Relaxed surfaces of Y3Ti2N4 (C2/m)

Miller indices refer to the conventional cell with roughly a = 11.2 Å, b = 3.3 Å, c = 8.2 Å, beta = 125.0°. A slab's termination, or an adsorbate's site, needn't be the most stable one. Unless it was free, the lattice is the bulk crystal's, which may come from another functional.

A (31-2) slab (20 N, 10 Ti and 15 Y atoms), relaxed in r2SCAN:
45
Lattice="7.0336 0 0 -0.4955 7.5101 0 0 0 25.4212" pbc="T T F"
Y 7 0.005 7.888
N 6.057 2.185 7.932
Y 1.394 3.086 7.923
Y 5.248 4.399 7.949
N 0.532 5.324 7.874
Ti 2.296 6.378 7.899
N 2.225 0.754 7.971
N 4.254 6.824 7.983
Ti 4.219 1.294 8.255
Ti 2.037 0.872 10.092
N -0.324 7.481 10.235
N 4.042 1.404 10.295
Y 6.27 2.162 10.321
N 1.427 2.943 10.293
N 5.266 4.364 10.261
Y 0.611 5.273 10.291
Y 4.374 6.573 10.371
Ti 3.419 3.403 10.496
Ti 1.279 3.06 12.442
Y 4.064 1.233 12.731
N 6.446 2.138 12.687
N 3.245 3.574 12.665
Y 5.458 4.324 12.711
N 4.469 6.511 12.734
Y -0.183 7.416 12.69
N 0.637 5.075 12.756
Ti 2.603 5.588 12.98
Ti 0.463 5.246 14.925
Y 6.541 2.076 15.05
Y 3.271 3.376 15.13
N 2.454 5.705 15.128
Y 4.645 6.487 15.1
N -0.161 7.245 15.126
N 4.205 1.168 15.186
N 5.649 4.284 15.16
Ti 2.34 0.266 15.33
Ti -0.338 7.355 17.166
N 2.152 0.384 17.45
N 6.661 1.825 17.439
Y 4.411 1.133 17.533
Ti 1.586 2.27 17.522
N 3.349 3.325 17.547
Y 5.667 4.25 17.472
Y 2.487 5.562 17.498
N 4.858 6.463 17.489

A (101) slab (40 N, 20 Ti and 30 Y atoms), relaxed in r2SCAN:
90
Lattice="3.3295 0 0 0 34.8173 0 0 0 26.2641" pbc="T T F"
Y 0 0.231 7.605
N 1.665 5.333 7.716
N 1.665 22.866 7.656
N 1.665 1.779 7.828
Ti 0 6.432 7.813
Ti 0 23.943 7.812
Y 0 3.487 8.038
Y 0 21.044 8.142
N 1.665 20.731 9.645
N 0 6.982 9.653
Y 1.665 8.962 9.685
N 0 24.416 9.673
Y 1.665 26.343 9.722
N 0 10.596 9.81
Y 1.665 12.283 9.787
Y 1.665 29.66 9.787
N 0 0.121 9.913
Ti 1.665 1.433 9.905
Ti 1.665 5.616 9.887
Ti 1.665 22.96 9.859
N 0 27.982 9.869
N 0 17.556 9.962
Ti 1.665 18.742 10.017
N 0 14.011 10.091
N 0 31.364 10.137
Y 1.665 33.091 10.12
Y 1.665 15.711 10.193
Y 0 20.975 11.708
N 1.665 1.744 11.913
Y 0 3.622 11.88
N 1.665 5.338 11.902
N 1.665 19.046 11.944
N 1.665 22.71 11.908
Ti 0 0.435 12.023
Y 0 7.069 12.012
Y 0 24.438 12.016
Ti 0 31.052 12.049
N 1.665 8.803 12.116
N 1.665 12.38 12.096
Ti 0 13.682 12.052
Ti 0 17.746 12.113
N 1.665 29.757 12.109
Y 0 10.545 12.236
N 1.665 26.178 12.188
Y 0 27.911 12.284
Y 1.665 15.751 14.028
Y 1.665 33.202 13.98
N 0 0.118 14.076
N 0 17.492 14.148
Y 1.665 1.858 14.249
Ti 1.665 8.549 14.151
Ti 1.665 12.613 14.212
N 0 13.916 14.169
Ti 1.665 25.861 14.241
Ti 1.665 30.06 14.215
N 0 31.356 14.156
N 0 7.249 14.32
Y 1.665 19.226 14.252
N 0 3.585 14.357
N 0 20.958 14.362
Y 1.665 22.674 14.384
N 0 24.551 14.351
Y 1.665 5.321 14.556
Y 0 10.585 16.071
Y 0 28.022 16.144
N 1.665 29.749 16.127
Ti 0 7.554 16.247
N 1.665 12.284 16.173
N 1.665 8.74 16.302
Ti 0 3.335 16.406
Ti 0 20.68 16.377
Ti 0 24.862 16.359
N 1.665 26.174 16.351
N 1.665 33.131 16.395
Y 0 14.013 16.477
N 1.665 15.699 16.455
Y 0 31.453 16.478
Y 0 34.77 16.542
N 1.665 1.879 16.591
N 0 5.565 16.619
Y 0 17.334 16.579
N 1.665 19.313 16.611
Y 1.665 5.251 18.122
Y 1.665 22.809 18.226
N 0 24.517 18.436
Ti 1.665 2.352 18.452
Ti 1.665 19.864 18.451
N 0 20.962 18.548
N 0 3.43 18.608
Y 1.665 26.065 18.659

A (201) slab (16 N, 8 Ti and 12 Y atoms), relaxed in r2SCAN:
36
Lattice="3.3295 0 0 1.6648 12.4177 0 0 0 26.8306" pbc="T T F"
Ti 1.665 9.287 7.832
N 3.329 8.207 7.896
Y 1.664 6.405 8.544
N 3.329 4.75 8.714
Y 1.664 3.007 8.789
N 3.329 1.336 9.111
Y 3.329 12.147 9.271
N 1.664 10.167 9.541
Ti 3.329 8.866 10.014
Ti 3.329 4.803 10.751
N 1.664 3.515 11.038
Y 3.329 1.737 11.519
N 3.329 12.415 11.702
Y 1.665 10.693 11.857
N 3.329 8.963 12.038
Y 1.665 7.251 12.307
N 3.329 5.438 12.7
Ti 1.665 4.181 13.047
Ti 1.664 0.051 13.784
N 1.665 11.212 14.13
Y 3.329 9.399 14.523
N 1.665 7.687 14.793
Y 3.33 5.956 14.974
N 1.665 4.235 15.128
Y 3.33 2.495 15.312
N 1.665 0.717 15.793
Ti 1.665 11.846 16.08
Ti 1.665 7.783 16.817
N 3.33 6.483 17.29
Y 1.665 4.502 17.56
N 3.33 2.895 17.72
Y 1.665 1.225 18.042
N 1.665 11.899 18.117
Y 3.33 10.244 18.287
N 1.665 8.442 18.934
Ti 3.33 7.363 18.999

A (20-3) slab (16 N, 8 Ti and 12 Y atoms), relaxed in r2SCAN:
36
Lattice="3.3295 0 0 -1.6648 13.8864 0 0 0 26.1259" pbc="T T F"
N 1.665 2.439 8.072
Ti 0 3.053 8.768
Y 0 8.977 8.897
Y 1.665 11.95 8.942
Ti 1.665 0.824 9.192
Y 1.665 5.885 9.354
N 0 1.615 10.095
N 0 4.471 10.114
N 1.665 9.927 10.3
N 0 12.863 10.266
N 0 7.3 10.47
Ti 1.665 8.127 11.412
Y 1.665 3.08 11.572
Y 1.665 13.859 11.745
Y 0 10.909 11.774
Ti 0 5.811 11.912
N 1.665 6.739 12.94
N 0 3.931 13.017
N 1.665 0.983 13.109
N 1.665 12.061 13.185
Ti 0 12.989 14.214
Y 1.665 4.941 14.381
Y 0 7.891 14.352
Y 0 1.834 14.553
Ti 1.665 10.673 14.714
N 0 11.501 15.656
N 1.665 8.874 15.826
N 0 5.937 15.86
N 1.665 0.443 16.012
N 1.665 3.299 16.031
Y 1.665 12.915 16.772
Ti 0 4.089 16.934
Y 1.665 6.85 17.184
Y 0 9.823 17.229
Ti 1.665 1.861 17.357
N 0 2.475 18.053
